Relaxed point defects in KLi3FeC6O12 (R-3c)

Each is one defect in a periodic cell, named by the atoms that it adds and removes. Nearby atoms may have rearranged, and its site needn't be the most stable one. Unless it was free, the lattice is the bulk crystal's, which may come from another functional.

One Fe vacancy (C24Fe3K4Li12O48, net moment 14 μB), relaxed in r2SCAN+U:
91
Lattice="5.6792 -9.8367 0 -17.0423 9.8341 -0.0335 5.6524 3.2634 -10.0562" pbc="T T T"
O 5.813 -1.591 -9.934
O 6.779 0.42 -9.859
O 2.63 3.703 -9.87
O 1.37 5.543 -9.938
O -3.814 5.678 -9.888
O -1.588 5.831 -9.945
C 6.609 -0.72 -9.427
C 1.729 4.418 -9.435
C -2.742 6.093 -9.446
K -5.695 3.269 -9.243
Fe 5.651 -3.301 -8.857
Li -5.391 6.597 -8.752
Li -2.998 1.314 -8.741
Li 2.632 1.875 -8.724
C 2.954 -2.846 -8.209
C 0.941 3.983 -8.198
C -9.663 8.646 -8.225
O 1.898 -2.385 -7.775
O 1.08 2.842 -7.755
O -8.743 9.333 -7.783
O 4.114 -2.633 -7.71
O 6.991 -2.307 -7.702
O 0.163 4.875 -7.71
K -0.004 -0.017 -7.604
O 4.122 2.135 -7.464
O -3.945 2.491 -7.486
O -5.916 5.176 -7.496
O 2.829 0.355 -7.187
O -1.761 2.238 -7.193
O -6.799 7.19 -7.21
C 3.827 1.085 -6.876
C -2.889 2.749 -6.891
C -6.67 5.96 -6.902
Li 3.033 -1.327 -6.297
Li -0.403 3.247 -6.29
Li -8.352 7.861 -6.31
C -2.889 3.766 -5.711
C -7.546 5.454 -5.718
C -12.335 10.411 -5.729
O -1.757 4.265 -5.4
O -8.547 6.181 -5.41
O -12.457 9.178 -5.427
O -5.905 1.36 -5.134
O -3.946 4.035 -5.123
O -7.244 4.409 -5.125
K -11.382 6.529 -5.017
O 1.34 -1.003 -4.877
O -1.534 -0.671 -4.885
O 0.187 1.658 -4.877
O 6.76 -6.136 -4.812
O 2.642 -2.813 -4.831
O -3.752 -0.901 -4.837
C 6.631 -7.281 -4.378
C 1.724 -2.123 -4.389
C -2.696 -0.448 -4.395
Li 2.704 -4.641 -3.863
Li -5.359 -0.049 -3.88
Li -8.737 4.665 -3.869
Fe -0.003 -0.007 -3.73
K -5.703 3.264 -3.378
C 0.953 -2.588 -3.152
C -2.717 0.453 -3.16
C -9.625 2.119 -3.174
O 1.121 -3.726 -2.717
O -1.565 0.707 -2.653
O -3.789 0.877 -2.728
O -8.73 2.84 -2.732
O 7.067 -8.845 -2.642
O 0.158 -1.714 -2.649
O 4.247 -4.335 -2.434
O -5.878 -1.492 -2.418
O -9.743 5.843 -2.422
O 2.999 -6.174 -2.307
O -6.857 0.506 -2.321
O -7.528 5.68 -2.302
C 3.91 -5.432 -1.898
C -6.674 -0.65 -1.903
C -8.621 6.101 -1.888
Li -0.397 -3.286 -1.261
Li -8.343 1.318 -1.282
Li -2.644 1.975 -1.27
Fe -11.372 6.565 -1.282
C -7.472 -1.111 -0.662
C -12.346 3.951 -0.677
C -2.939 -2.829 -0.633
O -12.527 2.793 -0.262
O -1.841 -2.41 -0.224
O -8.381 -0.375 -0.243
O -4.057 -2.572 -0.097
O -7.141 -2.221 -0.146
O -11.561 4.794 -0.143
